Relaxed structures from a DFT study of Ga on Si's site at the extrinsic stacking fault on (111) in SiC (F-43m)

They can include metastable forms and reference structures, such as a clean host or a free molecule. Learned potentials proposed many of the starting structures, and made any amorphous part.

A guest at one site (C120GaSi119, charge -1), relaxed in r2SCAN:
240
Lattice="9.2414 -5.3355 0 0 10.671 0 0 0 25.1666" pbc="T T T"
C 4.621 -2.668 1.878
C 7.702 -2.668 1.878
C 0.001 0 1.879
C 3.081 0 1.878
C 6.161 0 1.878
C 1.541 2.668 1.878
C 4.621 2.668 1.878
C 7.702 2.668 1.878
C 0.001 5.336 1.878
C 3.081 5.336 1.878
C 6.162 5.336 1.878
C 1.541 8.004 1.878
Si 6.162 -3.557 2.508
Si 1.541 -0.889 2.509
Si 4.621 -0.889 2.508
Si 7.702 -0.889 2.508
Si 0.001 1.778 2.509
Si 3.081 1.778 2.508
Si 6.162 1.779 2.508
Si 1.541 4.446 2.508
Si 4.621 4.446 2.508
Si 7.702 4.446 2.509
Si 0.001 7.114 2.508
Si 3.081 7.114 2.508
C 6.162 -3.557 4.392
C 1.541 -0.889 4.392
C 4.621 -0.889 4.391
C 7.702 -0.89 4.391
C 0.001 1.778 4.392
C 3.081 1.778 4.392
C 6.162 1.779 4.391
C 1.541 4.446 4.391
C 4.622 4.447 4.391
C 7.702 4.446 4.392
C 0.001 7.114 4.392
C 3.08 7.114 4.391
Si 7.702 -4.447 5.026
Si 3.081 -1.778 5.024
Si 6.161 -1.778 5.023
Si 1.54 0.889 5.026
Si 4.622 0.89 5.023
Si 7.702 0.888 5.023
Si 0.001 3.557 5.024
Si 3.082 3.557 5.023
Si 6.162 3.557 5.024
Si 1.541 6.224 5.023
Si 4.621 6.225 5.023
Si 0.001 8.893 5.026
C 7.702 -4.446 6.907
C 3.081 -1.778 6.905
C 6.16 -1.778 6.903
C 1.54 0.889 6.907
C 4.623 0.891 6.903
C 7.702 0.887 6.903
C 0.001 3.557 6.905
C 3.083 3.558 6.903
C 6.162 3.557 6.905
C 1.54 6.223 6.903
C 4.62 6.226 6.903
C 0.001 8.893 6.907
Si 4.62 -2.667 7.539
Si 7.699 -2.667 7.538
Si 3.083 0.002 7.538
Si 6.161 0 7.538
Si 1.543 2.669 7.538
Si 4.622 2.668 7.539
Si 7.702 2.665 7.538
Si 0.001 5.334 7.539
Si 3.081 5.336 7.538
Si 6.16 5.337 7.538
Si 1.54 8.001 7.538
Si 0.001 0 7.551
C 4.62 -2.667 9.421
C 7.697 -2.664 9.412
C 0 0 9.432
C 3.087 0.002 9.412
C 6.161 0 9.418
C 1.546 2.672 9.412
C 4.622 2.668 9.421
C 7.701 2.662 9.412
C 0 5.335 9.421
C 3.081 5.336 9.418
C 6.156 5.338 9.412
C 1.541 7.997 9.412
Si 6.163 -3.558 10.056
Si 1.552 -0.896 10.063
Si 4.622 -0.888 10.059
Si 7.7 -0.889 10.059
Si 0.001 1.792 10.063
Si 3.079 1.778 10.056
Si 6.162 1.777 10.059
Si 1.542 4.447 10.059
Si 4.62 4.447 10.059
Si 7.69 4.44 10.063
Si 0 7.116 10.056
Si 3.081 7.113 10.059
C 6.166 -3.559 11.947
C 1.631 -0.941 11.912
C 4.638 -0.892 11.95
C 7.696 -0.873 11.95
C 3.077 1.776 11.947
C 6.15 1.765 11.95
C 0 1.883 11.912
C 4.604 4.443 11.95
C 7.612 4.394 11.912
C 1.547 4.463 11.95
C 0 7.119 11.947
C 3.092 7.101 11.95
Si 4.627 -2.671 12.569
Si 7.712 -2.658 12.564
Ga 0 0 12.582
Si 3.084 -0.013 12.564
Si 6.161 0 12.572
Si 1.531 2.677 12.564
Si 4.616 2.665 12.569
Si 7.688 2.672 12.564
Si 0 5.342 12.569
Si 3.081 5.336 12.572
Si 6.158 5.322 12.564
Si 1.554 8.007 12.564
C 4.622 -2.668 14.462
C 7.702 -2.669 14.462
C 3.08 0 14.462
C 6.161 0 14.464
C 1.54 2.667 14.462
C 4.62 2.667 14.462
C 7.702 2.669 14.462
C 0 5.336 14.462
C 3.081 5.336 14.464
C 6.162 5.336 14.462
C 1.54 8.004 14.462
C 0 0 14.579
Si 7.709 -4.45 15.105
Si 3.079 -1.777 15.088
Si 6.164 -1.78 15.089
Si 1.533 0.885 15.105
Si 4.618 0.888 15.088
Si 7.702 0.893 15.089
Si 0 3.554 15.088
Si 3.078 3.555 15.089
Si 6.164 3.558 15.088
Si 1.541 6.228 15.089
Si 4.624 6.223 15.089
Si 0 8.901 15.105
C 7.691 -4.44 17.006
C 3.08 -1.778 16.99
C 6.16 -1.778 16.989
C 1.551 0.895 17.006
C 4.622 0.89 16.989
C 7.701 0.888 16.989
C 0 3.556 16.99
C 3.082 3.558 16.989
C 6.163 3.558 16.99
C 1.541 6.223 16.989
C 4.62 6.225 16.989
C 0 8.88 17.006
Si 4.62 -2.667 17.608
Si 7.699 -2.667 17.614
Si 0 0 17.606
Si 3.083 0.002 17.614
Si 6.161 0 17.608
Si 1.543 2.668 17.614
Si 4.622 2.668 17.608
Si 7.702 2.665 17.614
Si 0 5.334 17.608
Si 3.081 5.336 17.608
Si 6.16 5.337 17.614
Si 1.54 8.001 17.614
C 4.622 -2.668 19.502
C 7.702 -2.665 19.506
C 0 0 19.504
C 3.083 -0.001 19.506
C 6.161 0 19.502
C 1.541 2.67 19.506
C 4.621 2.667 19.502
C 7.699 2.666 19.506
C 0 5.336 19.502
C 3.081 5.336 19.502
C 6.159 5.334 19.506
C 1.543 8.002 19.506
Si 6.162 -3.557 20.127
Si 1.541 -0.889 20.127
Si 4.622 -0.89 20.127
Si 7.702 -0.888 20.127
Si 0.001 1.779 20.127
Si 3.081 1.778 20.127
Si 6.16 1.778 20.127
Si 1.541 4.447 20.127
Si 4.62 4.446 20.127
Si 7.702 4.446 20.127
Si 0.001 7.114 20.127
Si 3.082 7.114 20.127
C 6.161 -3.557 22.018
C 1.541 -0.889 22.018
C 4.622 -0.89 22.018
C 7.702 -0.888 22.018
C 0.001 1.779 22.018
C 3.081 1.779 22.018
C 6.161 1.778 22.018
C 1.541 4.447 22.018
C 4.62 4.446 22.018
C 7.701 4.446 22.018
C 0.001 7.114 22.018
C 3.082 7.114 22.018
Si 7.702 -4.446 22.643
Si 3.081 -1.779 22.643
Si 6.162 -1.779 22.643
Si 1.541 0.889 22.643
Si 4.621 0.889 22.643
Si 7.701 0.89 22.643
Si 0.001 3.557 22.643
Si 3.081 3.557 22.643
Si 6.161 3.557 22.643
Si 1.541 6.225 22.643
Si 4.622 6.224 22.643
Si 0.001 8.893 22.643
C 7.702 -4.446 24.532
C 3.081 -1.779 24.532
C 6.162 -1.779 24.532
C 1.541 0.889 24.532
C 4.621 0.889 24.532
C 7.702 0.89 24.532
C 0.001 3.557 24.532
C 3.081 3.557 24.532
C 6.161 3.557 24.532
C 1.541 6.225 24.532
C 4.621 6.225 24.532
C 0.001 8.893 24.532
Si 4.621 -2.668 25.159
Si 7.702 -2.668 25.159
Si 0.001 0 25.159
Si 3.081 0 25.159
Si 6.161 0 25.159
Si 1.541 2.668 25.159
Si 4.621 2.668 25.159
Si 7.702 2.668 25.159
Si 0.001 5.336 25.159
Si 3.081 5.336 25.159
Si 6.162 5.335 25.159
Si 1.541 8.004 25.159

A guest at one site (C120GaSi119, charge -1), relaxed in r2SCAN:
240
Lattice="9.2414 -5.3355 0 0 10.671 0 0 0 25.1666" pbc="T T T"
C 4.622 -2.668 1.88
C 7.702 -2.668 1.881
C 0 0 1.881
C 3.081 0 1.881
C 6.162 0 1.88
C 1.541 2.668 1.881
C 4.621 2.667 1.881
C 7.701 2.668 1.88
C 0.001 5.336 1.88
C 3.081 5.336 1.88
C 6.161 5.335 1.88
C 1.541 8.004 1.881
Si 6.162 -3.557 2.508
Si 1.541 -0.889 2.508
Si 4.621 -0.889 2.508
Si 7.702 -0.889 2.508
Si 0.001 1.778 2.508
Si 3.081 1.778 2.508
Si 6.161 1.778 2.508
Si 1.541 4.447 2.508
Si 4.621 4.446 2.508
Si 7.701 4.446 2.508
Si 0.001 7.114 2.508
Si 3.081 7.114 2.508
C 6.162 -3.557 4.393
C 1.541 -0.889 4.394
C 4.621 -0.889 4.394
C 7.702 -0.889 4.393
C 0.001 1.778 4.394
C 3.081 1.778 4.394
C 6.161 1.778 4.393
C 1.541 4.446 4.394
C 4.621 4.446 4.393
C 7.701 4.446 4.394
C 0.001 7.114 4.393
C 3.081 7.114 4.393
Si 7.702 -4.446 5.024
Si 3.081 -1.778 5.024
Si 6.162 -1.779 5.023
Si 1.541 0.889 5.025
Si 4.621 0.889 5.024
Si 7.702 0.889 5.022
Si 0.001 3.557 5.024
Si 3.081 3.557 5.024
Si 6.161 3.557 5.023
Si 1.541 6.225 5.023
Si 4.621 6.225 5.022
Si 0.001 8.893 5.024
C 7.702 -4.446 6.908
C 3.081 -1.778 6.908
C 6.162 -1.779 6.907
C 1.541 0.889 6.909
C 4.621 0.889 6.908
C 7.702 0.889 6.904
C 0.001 3.557 6.908
C 3.081 3.557 6.908
C 6.161 3.557 6.907
C 1.541 6.225 6.907
C 4.621 6.225 6.904
C 0 8.893 6.908
Si 4.622 -2.669 7.538
Si 7.702 -2.668 7.54
Si 0.001 0 7.541
Si 3.081 0 7.541
Si 6.163 0 7.538
Si 1.541 2.668 7.541
Si 4.621 2.668 7.54
Si 7.701 2.667 7.538
Si 0 5.336 7.538
Si 3.082 5.336 7.538
Si 6.16 5.336 7.538
Si 1.541 8.004 7.54
C 7.702 -2.668 9.421
C -0.001 -0.001 9.421
C 3.082 -0.001 9.421
C 6.164 0 9.417
C 1.541 2.669 9.422
C 4.62 2.667 9.421
C 7.7 2.666 9.417
C -0.001 5.338 9.417
C 3.082 5.338 9.417
C 6.159 5.336 9.417
C 1.541 8.004 9.421
C 4.622 8.001 9.417
Si 6.162 -3.558 10.059
Si 1.541 -0.888 10.064
Si 4.626 -0.892 10.054
Si 7.703 -0.889 10.059
Si 0.002 1.778 10.064
Si 3.08 1.778 10.064
Si 6.16 1.777 10.059
Si 4.62 4.446 10.059
Si 7.697 4.444 10.054
Si 1.541 4.452 10.054
Si 0 7.116 10.059
Si 3.082 7.116 10.059
C 1.541 -0.887 11.949
C 4.632 -0.896 11.931
C 7.706 -0.89 11.946
C 0.002 1.777 11.949
C 3.079 1.777 11.949
C 6.159 1.775 11.946
C 9.24 1.782 11.946
C 4.617 4.446 11.946
C 7.691 4.44 11.931
C 1.541 4.459 11.931
C 3.083 7.118 11.946
C 6.164 7.111 11.946
Si 4.626 -2.668 12.577
Si 7.707 -2.671 12.579
Si 3.094 -0.007 12.583
Si 6.164 -0.004 12.577
Si 1.541 2.683 12.583
Si 4.616 2.665 12.579
Si 7.696 2.668 12.577
Si 0.003 5.34 12.577
Si 3.078 5.34 12.577
Si 6.159 5.331 12.577
Si 9.229 5.328 12.583
Si 1.541 8.009 12.579
C 3.17 -0.051 14.426
C 1.541 2.77 14.426
C 9.153 5.284 14.426
C 7.707 -2.671 14.462
C 6.179 -0.005 14.461
C 9.237 0.018 14.461
C 4.616 2.664 14.462
C 7.689 2.655 14.461
C 6.144 5.33 14.461
C 3.085 5.353 14.461
C 1.541 8.01 14.462
C 4.634 7.991 14.461
Si 3.096 -1.774 15.083
Si 6.169 -1.783 15.089
Ga 1.541 0.889 15.096
Si 4.625 0.873 15.083
Si 7.702 0.889 15.09
Si 0.012 3.568 15.083
Si 3.069 3.568 15.083
Si 6.154 3.553 15.089
Si 9.226 3.562 15.083
Si 1.541 6.233 15.089
Si 4.621 6.225 15.09
Si 7.698 6.209 15.083
C 3.083 -1.776 16.986
C 6.163 -1.779 16.987
C 4.62 0.887 16.986
C 7.702 0.889 16.988
C 0.003 3.557 16.986
C 3.078 3.557 16.986
C 6.16 3.556 16.987
C 9.24 3.559 16.986
C 1.541 6.226 16.987
C 4.621 6.225 16.988
C 7.702 6.222 16.986
C 1.541 0.889 17.099
Si 4.62 -2.666 17.607
Si 7.706 -2.67 17.603
Si 0.009 0.005 17.623
Si 3.073 0.005 17.623
Si 6.159 0 17.607
Si 1.541 2.658 17.623
Si 4.617 2.665 17.603
Si 7.703 2.67 17.607
Si 0.002 5.333 17.607
Si 3.08 5.333 17.607
Si 6.164 5.336 17.607
Si 1.541 8.008 17.603
C 4.623 -2.668 19.502
C 7.703 -2.669 19.5
C 3.091 -0.006 19.52
C 6.162 -0.002 19.502
C 1.541 2.679 19.52
C 4.62 2.667 19.5
C 7.7 2.668 19.502
C 0.001 5.337 19.502
C 3.08 5.337 19.502
C 6.16 5.334 19.502
C 9.232 5.33 19.52
C 1.541 8.005 19.5
Si 6.163 -3.558 20.123
Si 1.541 -0.888 20.128
Si 4.624 -0.891 20.131
Si 7.703 -0.89 20.123
Si 0.002 1.778 20.128
Si 3.08 1.778 20.128
Si 6.16 1.778 20.123
Si 1.541 4.45 20.131
Si 4.62 4.445 20.123
Si 7.699 4.445 20.131
Si 0 7.116 20.123
Si 3.081 7.116 20.123
C 6.162 -3.558 22.017
C 1.541 -0.89 22.022
C 4.625 -0.892 22.024
C 7.703 -0.89 22.017
C 0 1.779 22.022
C 3.082 1.779 22.022
C 6.16 1.778 22.017
C 4.62 4.446 22.017
C 7.698 4.444 22.024
C 1.541 4.451 22.024
C 0 7.115 22.017
C 3.081 7.115 22.017
Si 7.701 -4.447 22.643
Si 3.082 -1.778 22.643
Si 6.164 -1.78 22.643
Si 1.541 0.889 22.643
Si 4.621 0.888 22.643
Si 7.702 0.889 22.64
Si 0.001 3.558 22.643
Si 3.08 3.558 22.643
Si 6.159 3.556 22.643
Si 1.541 6.227 22.643
Si 4.621 6.225 22.64
Si -0.001 8.893 22.643
C 7.701 -4.447 24.534
C 3.081 -1.779 24.534
C 6.163 -1.779 24.534
C 1.541 0.889 24.534
C 4.622 0.889 24.534
C 7.702 0.889 24.532
C 0.001 3.557 24.534
C 3.081 3.557 24.534
C 6.16 3.556 24.534
C 1.541 6.227 24.534
C 4.621 6.225 24.532
C 0 8.892 24.534
Si 4.622 -2.668 25.158
Si 7.702 -2.668 25.159
Si 0 0 25.159
Si 3.081 0 25.159
Si 6.162 0 25.158
Si 1.541 2.668 25.159
Si 4.62 2.667 25.159
Si 7.701 2.668 25.158
Si 0.001 5.336 25.158
Si 3.081 5.336 25.158
Si 6.161 5.335 25.158
Si 1.541 8.004 25.159

A guest at one site (C120GaSi119, charge -1), relaxed in r2SCAN:
240
Lattice="9.2414 -5.3355 0 0 10.671 0 0 0 25.1666" pbc="T T T"
C 4.621 -2.669 1.878
C 7.701 -2.668 1.878
C 0.001 0 1.876
C 3.081 0 1.878
C 6.16 0 1.876
C 1.541 2.667 1.878
C 4.621 2.667 1.878
C 7.701 2.667 1.878
C 0 5.335 1.878
C 3.081 5.334 1.876
C 6.161 5.335 1.878
C 1.54 8.002 1.878
Si 6.161 -3.558 2.511
Si 1.541 -0.889 2.51
Si 4.621 -0.889 2.51
Si 7.699 -0.889 2.508
Si 0.001 1.778 2.51
Si 3.081 1.778 2.511
Si 6.161 1.778 2.51
Si 1.541 4.445 2.51
Si 4.621 4.445 2.51
Si 7.703 4.447 2.508
Si 0 7.113 2.511
Si 3.081 7.111 2.508
C 6.161 -3.558 4.393
C 1.541 -0.89 4.391
C 4.62 -0.89 4.391
C 7.697 -0.888 4.388
C 0.001 1.779 4.391
C 3.081 1.778 4.393
C 6.16 1.779 4.391
C 1.54 4.445 4.391
C 4.621 4.445 4.391
C 7.705 4.448 4.388
C 0 7.113 4.393
C 3.081 7.109 4.388
Si 7.703 -4.446 5.026
Si 6.159 -1.778 5.026
Si 9.236 -1.776 5.021
Si 1.541 0.889 5.03
Si 4.62 0.889 5.03
Si 7.699 0.89 5.026
Si 3.081 3.555 5.03
Si 6.166 3.559 5.021
Si 1.54 6.222 5.026
Si 4.621 6.222 5.026
Si 0.002 8.893 5.026
Si 3.081 8.886 5.021
C 7.704 -4.444 6.908
C 6.157 -1.778 6.908
C 9.231 -1.773 6.892
C 1.542 0.89 6.909
C 4.619 0.89 6.909
C 7.698 0.891 6.908
C 3.081 3.554 6.909
C 6.172 3.562 6.892
C 1.539 6.22 6.908
C 4.622 6.22 6.908
C 0.004 8.893 6.908
C 3.081 8.88 6.892
Si 7.699 -2.664 7.539
Si 0.006 0.003 7.542
Si 3.081 -0.015 7.545
Si 6.155 0.003 7.542
Si 9.236 -0.001 7.539
Si 1.527 2.675 7.545
Si 4.634 2.675 7.545
Si 7.704 2.671 7.539
Si 3.081 5.328 7.542
Si 6.166 5.335 7.539
Si 1.543 7.998 7.539
Si 4.618 7.998 7.539
C 7.684 -2.663 9.424
C 3.081 -0.104 9.388
C 0.006 0.003 9.425
C 6.155 0.003 9.425
C 9.228 0.012 9.424
C 1.451 2.719 9.388
C 4.71 2.719 9.388
C 7.719 2.672 9.424
C 3.081 5.328 9.425
C 6.174 5.347 9.424
C 1.536 7.985 9.424
C 4.625 7.985 9.424
Si 9.238 -3.542 10.046
Si 4.609 -0.901 10.046
Si 6.165 1.794 10.046
Si 1.525 4.441 10.046
Si 4.636 4.441 10.046
Si 1.552 9.77 10.046
Si 6.161 -3.558 10.052
Si 7.694 -0.886 10.052
Ga 3.08 1.778 10.057
Si 7.708 4.45 10.052
Si 0 7.113 10.052
Si 3.08 7.105 10.052
C 1.543 -0.89 11.949
C 4.618 -0.89 11.949
C 7.7 -0.889 11.95
C 0.001 1.78 11.949
C 6.16 1.78 11.949
C 1.539 4.443 11.949
C 4.622 4.443 11.949
C 7.702 4.446 11.95
C 3.08 7.112 11.95
C 6.161 -3.558 11.951
C 0 7.113 11.951
C 3.08 1.778 12.061
Si 4.62 -2.666 12.569
Si 7.704 -2.669 12.569
Si 0.004 0.002 12.565
Si 3.08 0.009 12.585
Si 6.157 0.002 12.565
Si 1.548 2.662 12.585
Si 4.612 2.662 12.585
Si 7.699 2.667 12.569
Si 0.001 5.333 12.569
Si 3.08 5.33 12.565
Si 6.159 5.333 12.569
Si 1.541 8.005 12.569
C 7.7 -2.667 14.464
C 0.001 0 14.462
C 3.08 -0.012 14.482
C 6.16 0 14.462
C 9.24 0 14.464
C 1.53 2.673 14.482
C 4.63 2.673 14.482
C 7.702 2.669 14.464
C 3.08 5.333 14.462
C 6.163 5.335 14.464
C 1.541 8.001 14.464
C 4.62 8.001 14.464
Si 7.702 -4.446 15.09
Si 6.159 -1.779 15.09
Si 9.238 -1.778 15.098
Si 1.541 0.889 15.095
Si 4.619 0.889 15.095
Si 7.7 0.89 15.09
Si 3.08 3.555 15.095
Si 6.164 3.558 15.098
Si 1.54 6.223 15.09
Si 4.621 6.223 15.09
Si 0.001 8.892 15.09
Si 3.08 8.888 15.098
C 7.702 -4.446 16.989
C 6.16 -1.779 16.989
C 9.238 -1.777 16.995
C 1.54 0.888 16.993
C 4.621 0.888 16.993
C 7.7 0.89 16.989
C 3.08 3.557 16.993
C 6.165 3.558 16.995
C 1.54 6.223 16.989
C 4.621 6.223 16.989
C 0.001 8.892 16.989
C 3.08 8.888 16.995
Si 7.7 -2.668 17.612
Si 0 -0.001 17.611
Si 3.08 -0.002 17.612
Si 6.161 -0.001 17.611
Si 9.24 0 17.612
Si 1.539 2.668 17.612
Si 4.622 2.668 17.612
Si 7.703 2.668 17.612
Si 3.08 5.335 17.611
Si 6.162 5.336 17.612
Si 1.54 8.001 17.612
Si 4.621 8.001 17.612
C 4.621 -2.669 19.503
C 7.7 -2.669 19.503
C 3.08 -0.001 19.503
C 6.161 -0.001 19.502
C 1.54 2.667 19.503
C 4.621 2.667 19.503
C 7.702 2.667 19.503
C 0 5.336 19.503
C 3.08 5.335 19.502
C 6.161 5.336 19.503
C 1.54 8.002 19.503
C 0 10.67 19.502
Si 6.161 -3.558 20.129
Si 1.54 -0.89 20.128
Si 4.621 -0.89 20.128
Si 7.701 -0.89 20.128
Si 0 1.778 20.128
Si 3.08 1.778 20.127
Si 6.161 1.778 20.128
Si 1.54 4.446 20.128
Si 4.621 4.446 20.128
Si 7.701 4.446 20.128
Si 0 7.113 20.129
Si 3.08 7.113 20.128
C 6.161 -3.558 22.018
C 1.54 -0.89 22.017
C 4.621 -0.89 22.017
C 7.701 -0.89 22.017
C 0 1.778 22.017
C 3.08 1.778 22.016
C 6.161 1.778 22.017
C 1.54 4.446 22.017
C 4.621 4.446 22.017
C 7.701 4.446 22.017
C 0 7.113 22.018
C 3.08 7.113 22.017
Si 7.701 -4.447 22.645
Si 3.081 -1.779 22.644
Si 6.161 -1.779 22.645
Si 1.54 0.889 22.644
Si 4.621 0.889 22.644
Si 7.701 0.889 22.645
Si 0 3.556 22.644
Si 3.081 3.556 22.644
Si 6.161 3.556 22.644
Si 1.54 6.224 22.645
Si 4.621 6.224 22.645
Si 0 8.892 22.644
C 7.701 -4.447 24.531
C 3.081 -1.779 24.531
C 6.161 -1.779 24.531
C 1.541 0.889 24.53
C 4.62 0.889 24.53
C 7.701 0.889 24.531
C 0 3.556 24.531
C 3.081 3.556 24.53
C 6.161 3.556 24.531
C 1.54 6.224 24.531
C 4.621 6.224 24.531
C 0 8.892 24.531
Si 4.621 -2.668 25.161
Si 7.701 -2.668 25.161
Si 0.001 0 25.16
Si 3.081 0 25.16
Si 6.16 0 25.16
Si 1.541 2.667 25.16
Si 4.621 2.667 25.16
Si 7.701 2.667 25.161
Si 0 5.335 25.161
Si 3.081 5.334 25.16
Si 6.161 5.335 25.161
Si 1.54 8.003 25.161

A guest at one site (C120GaSi119, charge -1), relaxed in r2SCAN:
240
Lattice="9.2414 -5.3355 0 0 10.671 0 0 0 25.1666" pbc="T T T"
C 4.622 -2.669 1.883
C 7.701 -2.667 1.883
C 0 0 1.883
C 3.081 0 1.883
C 6.161 0 1.881
C 1.54 2.668 1.883
C 4.619 2.667 1.883
C 7.7 2.668 1.883
C 0 5.337 1.883
C 3.08 5.335 1.881
C 6.16 5.335 1.883
C 1.54 8.003 1.883
Si 6.161 -3.557 2.508
Si 1.54 -0.889 2.507
Si 4.621 -0.89 2.507
Si 7.701 -0.889 2.507
Si 0 1.779 2.507
Si 3.08 1.778 2.508
Si 6.16 1.778 2.507
Si 1.54 4.447 2.507
Si 4.62 4.446 2.507
Si 7.701 4.446 2.507
Si 0 7.115 2.508
Si 3.081 7.114 2.507
C 6.161 -3.557 4.396
C 1.54 -0.889 4.396
C 4.621 -0.89 4.395
C 7.701 -0.889 4.395
C 0 1.779 4.396
C 3.08 1.778 4.396
C 6.16 1.778 4.395
C 1.54 4.447 4.395
C 4.62 4.446 4.395
C 7.701 4.446 4.396
C 0 7.114 4.396
C 3.081 7.114 4.395
Si 7.701 -4.446 5.023
Si 3.08 -1.779 5.023
Si 6.161 -1.779 5.023
Si 1.54 0.889 5.023
Si 4.62 0.889 5.023
Si 7.701 0.89 5.023
Si 0 3.557 5.023
Si 3.08 3.557 5.023
Si 6.161 3.557 5.023
Si 1.54 6.225 5.023
Si 4.621 6.224 5.023
Si 0 8.893 5.023
C 7.701 -4.446 6.909
C 3.081 -1.779 6.909
C 6.161 -1.779 6.908
C 1.54 0.889 6.909
C 4.62 0.889 6.908
C 7.701 0.889 6.908
C 0 3.557 6.909
C 3.08 3.557 6.908
C 6.161 3.557 6.909
C 1.54 6.225 6.908
C 4.621 6.224 6.908
C 0 8.893 6.909
Si 4.621 -2.668 7.537
Si 7.701 -2.668 7.539
Si 0 0 7.539
Si 3.08 0 7.539
Si 6.161 0 7.537
Si 1.54 2.668 7.539
Si 4.62 2.667 7.537
Si 7.701 2.668 7.539
Si 0 5.336 7.537
Si 3.08 5.335 7.537
Si 6.161 5.335 7.539
Si 1.54 8.003 7.539
C 4.621 -2.668 9.42
C 7.701 -2.668 9.421
C 0 0 9.422
C 3.08 0 9.421
C 6.161 0 9.419
C 1.54 2.668 9.421
C 4.62 2.667 9.42
C 7.701 2.668 9.421
C 0 5.336 9.42
C 3.08 5.335 9.419
C 6.161 5.335 9.421
C 1.54 8.003 9.421
Si 6.161 -3.557 10.058
Si 1.54 -0.889 10.06
Si 4.621 -0.89 10.057
Si 7.701 -0.889 10.057
Si 0 1.778 10.06
Si 3.08 1.778 10.058
Si 6.16 1.778 10.057
Si 1.54 4.447 10.057
Si 4.62 4.445 10.057
Si 7.702 4.446 10.06
Si 0 7.114 10.058
Si 3.081 7.114 10.057
C 6.161 -3.558 11.944
C 1.54 -0.889 11.946
C 4.622 -0.891 11.942
C 7.702 -0.887 11.942
C 0 1.778 11.946
C 3.08 1.778 11.944
C 6.159 1.777 11.942
C 1.54 4.448 11.942
C 4.619 4.445 11.942
C 7.702 4.446 11.946
C 0 7.114 11.944
C 3.083 7.113 11.942
Si 4.622 -2.669 12.577
Si 7.702 -2.666 12.576
Si 0 0 12.589
Si 3.082 -0.002 12.576
Si 6.161 0 12.576
Si 1.54 2.67 12.576
Si 4.62 2.667 12.577
Si 7.699 2.667 12.576
Si 0 5.337 12.577
Si 3.081 5.335 12.576
Si 6.159 5.334 12.576
Si 1.543 8.002 12.576
C 7.7 -2.662 14.449
C 3.086 -0.003 14.449
C 1.541 2.674 14.449
C 7.696 2.664 14.449
C 6.155 5.333 14.449
C 1.545 7.999 14.449
C 4.622 -2.669 14.458
C 0 0 14.469
C 6.161 0 14.455
C 4.62 2.667 14.458
C 0 5.336 14.458
C 3.08 5.335 14.455
Si 7.69 -4.44 15.101
Si 3.079 -1.778 15.094
Si 6.161 -1.777 15.097
Si 1.552 0.896 15.101
Si 4.622 0.888 15.097
Si 7.7 0.888 15.097
Si 0 3.555 15.094
Si 3.08 3.558 15.097
Si 6.163 3.558 15.094
Si 1.542 6.224 15.097
Si 4.619 6.223 15.097
Si 0 8.879 15.101
C 7.611 -4.395 16.949
C 1.63 0.941 16.949
C 0 8.788 16.949
C 3.076 -1.776 16.984
C 6.15 -1.765 16.987
C 4.638 0.892 16.987
C 7.695 0.873 16.987
C 0 3.552 16.984
C 3.091 3.57 16.987
C 6.165 3.559 16.984
C 1.546 6.208 16.987
C 4.603 6.227 16.987
Si 4.615 -2.665 17.606
Si 7.688 -2.672 17.601
Ga 0 0 17.621
Si 3.083 0.013 17.601
Si 6.161 0 17.61
Si 1.553 2.663 17.601
Si 4.626 2.671 17.606
Si 7.711 2.658 17.601
Si 0 5.329 17.606
Si 3.08 5.335 17.61
Si 6.158 5.348 17.601
Si 1.53 7.994 17.601
C 4.62 -2.668 19.5
C 7.702 -2.669 19.5
C 3.079 -0.001 19.5
C 6.161 0 19.503
C 1.539 2.667 19.5
C 4.621 2.668 19.5
C 7.701 2.669 19.5
C 0 5.335 19.5
C 3.08 5.335 19.503
C 6.162 5.335 19.5
C 1.54 8.004 19.5
C 0 0 19.618
Si 6.163 -3.559 20.12
Si 1.532 -0.885 20.139
Si 4.617 -0.888 20.122
Si 7.702 -0.893 20.122
Si 0 1.769 20.139
Si 3.078 1.777 20.12
Si 6.163 1.781 20.122
Si 1.539 4.443 20.122
Si 4.624 4.447 20.122
Si 7.709 4.451 20.139
Si 0 7.117 20.12
Si 3.077 7.116 20.122
C 6.161 -3.558 22.017
C 1.55 -0.895 22.036
C 4.621 -0.891 22.018
C 7.702 -0.888 22.018
C 0 1.79 22.036
C 3.079 1.778 22.017
C 6.159 1.778 22.018
C 1.539 4.447 22.018
C 4.619 4.445 22.018
C 7.69 4.44 22.036
C 0 7.115 22.017
C 3.082 7.114 22.018
Si 7.702 -4.447 22.644
Si 3.083 -1.78 22.648
Si 6.162 -1.779 22.639
Si 1.539 0.888 22.644
Si 4.619 0.888 22.639
Si 7.701 0.89 22.639
Si 0 3.56 22.648
Si 3.079 3.556 22.639
Si 6.158 3.555 22.648
Si 1.54 6.226 22.639
Si 4.621 6.224 22.639
Si 0 8.894 22.644
C 7.7 -4.446 24.538
C 3.084 -1.781 24.54
C 6.161 -1.779 24.533
C 1.541 0.89 24.538
C 4.62 0.888 24.533
C 7.701 0.89 24.533
C 0 3.561 24.54
C 3.079 3.557 24.533
C 6.157 3.555 24.54
C 1.54 6.226 24.533
C 4.621 6.224 24.533
C 0 8.892 24.538
Si 4.623 -2.669 25.159
Si 7.701 -2.667 25.159
Si 0 0 25.159
Si 3.08 -0.001 25.159
Si 6.161 0 25.156
Si 1.539 2.668 25.159
Si 4.618 2.666 25.159
Si 7.7 2.668 25.159
Si 0 5.338 25.159
Si 3.08 5.335 25.156
Si 6.16 5.335 25.159
Si 1.541 8.003 25.159
